Relaxed structures from a DFT study of the reaction Si-CH3 + HCl → Si-Cl + CH4 of one molecule with one Si-CH3 bond in organosilicate glass (SiCOH) with one methyl group to each Si (modelled as Si22C22O33H66)

They can include metastable forms, forms that only their symmetry keeps from distorting, and reference structures, such as a clean host or a free molecule. Many lattices were held, and may come from another functional. Learned potentials proposed many of the starting structures, and made any amorphous part.

A cell of the film after the gas was taken out (22 C, 66 H, 33 O and 22 Si atoms), relaxed in r2SCAN+rVV10:
143
Lattice="11.9226 0.101 -0.072 0.0994 11.7058 -0.0318 -0.0716 -0.0326 11.9666" pbc="T T T"
O 4.575 4.766 -0.039
O 2.19 3.662 0.114
O 0.748 1.44 0.231
O 6.146 0.251 0.399
Si 4.561 0.623 0.458
O 4.4 2.225 0.496
Si 3.685 3.664 0.761
Si 10.048 10.6 0.84
O 6.994 4.607 1.041
H 2.937 8.783 1.111
O 8.436 10.647 1.099
O 10.544 0.367 1.188
H 4.517 7.985 1.168
H 3.042 7.033 1.361
H 8.014 7.491 1.447
Si 11.756 1.398 1.498
H 8.394 2.056 1.588
H 0.239 5.585 1.581
C 3.511 7.991 1.606
Si 7.262 11.636 1.622
H 11.914 9.261 1.676
O 11.1 2.851 1.796
H 10.412 8.335 1.758
O 4.046 11.694 1.788
C 10.845 9.328 1.908
C 7.834 1.496 2.343
O 9.3 4.681 2.281
Si 7.767 5.205 2.333
C 7.702 7.044 2.394
C 3.657 4.035 2.563
C 0.077 5.339 2.637
H 6.681 7.378 2.601
H 7.025 2.144 2.698
Si 10.739 4.112 2.746
H 3.292 5.047 2.763
O 6.348 10.868 2.751
H 1.356 11.423 2.791
C 0.83 0.71 3.002
H 4.677 3.98 2.959
H 10.74 9.581 2.969
H 3.031 3.329 3.118
H 1.036 5.027 3.059
H 11.68 6.351 3.081
H 8.511 1.31 3.185
H 1.664 1.39 3.199
H 8.343 7.439 3.19
Si 4.788 11.185 3.161
Si 3.593 8.311 3.423
O 7.029 4.543 3.634
O 4.037 9.867 3.688
H 0.211 0.669 3.903
H 1.174 8.574 3.86
O 4.758 7.361 4.077
H 5.059 1.712 4.163
O 10.685 3.567 4.286
C 2.009 8.052 4.34
H 1.759 6.989 4.401
C 4.61 0.772 4.499
H 3.572 0.978 4.782
H 11.477 7.622 5.132
Si 7.17 4.825 5.233
H 5.143 0.447 5.399
H 9.729 7.372 5.369
H 2.093 8.431 5.367
O 6.718 6.354 5.531
O 8.737 4.741 5.626
Si 5.351 7.225 5.588
H 6.317 9.465 5.608
Si 10.108 3.887 5.773
H 5.125 3.625 5.897
C 10.674 7.603 5.872
H 6.556 2.587 6.05
H 9.218 1.617 6.103
H 0.111 11.451 6.099
C 6.18 3.605 6.189
H 1.868 11.294 6.201
H 10.595 8.601 6.313
C 5.724 8.877 6.318
O 4.235 6.387 6.435
H 4.805 9.434 6.534
O 11.146 4.852 6.576
C 9.802 2.327 6.701
C 0.976 11.624 6.747
H 0.965 0.997 6.948
H 10.726 1.829 7.004
Si 10.974 6.354 7.194
H 6.307 8.776 7.239
H 6.243 3.845 7.255
H 3.72 1.213 7.55
H 9.231 2.548 7.61
H 2.231 4.406 7.827
Si 3.899 6.194 8.015
O 0.96 9.093 7.975
H 3.853 3.728 8.061
O 0.409 6.535 8.121
H 4.812 11.588 8.138
O 9.71 6.348 8.228
H 8.292 11.377 8.223
Si 0.823 10.672 8.317
C 4.2 0.81 8.448
C 3.181 4.54 8.353
O 2.882 7.376 8.463
H 4.963 1.526 8.77
O 5.288 6.404 8.834
Si 1.325 7.716 8.761
O 11.311 11.048 8.965
O 9.905 8.825 9.069
O 7.589 7.603 9.206
O 2.023 11.048 9.348
C 8.505 11.34 9.297
H 2.99 4.436 9.427
Si 9.189 7.386 9.364
H 5.197 9.528 9.416
H 5.99 3.714 9.483
H 8.53 0.663 9.683
H 11.154 2.913 9.709
Si 10.013 10.345 9.65
Si 2.972 0.509 9.788
H 0.185 4.304 9.759
H 7.631 10.918 9.805
Si 6.139 7.311 9.88
H 7.673 3.887 10.011
O 2.153 1.882 10.088
C 11.745 3.596 10.331
C 5.305 8.89 10.299
C 6.654 3.67 10.352
C 1.122 7.888 10.583
H 4.302 8.715 10.699
H 6.637 2.65 10.752
H 0.125 8.223 10.88
H 1.841 8.634 10.941
C 9.621 6.743 11.037
H 5.874 9.451 11.049
H 11.079 4.026 11.086
H 10.696 6.555 11.115
H 1.342 6.942 11.092
O 3.825 11.705 11.108
Si 1.204 2.591 11.206
H 9.1 5.805 11.249
O 6.377 6.415 11.22
O 10.248 10.207 11.253
Si 6.104 4.869 11.641
H 9.345 7.462 11.813
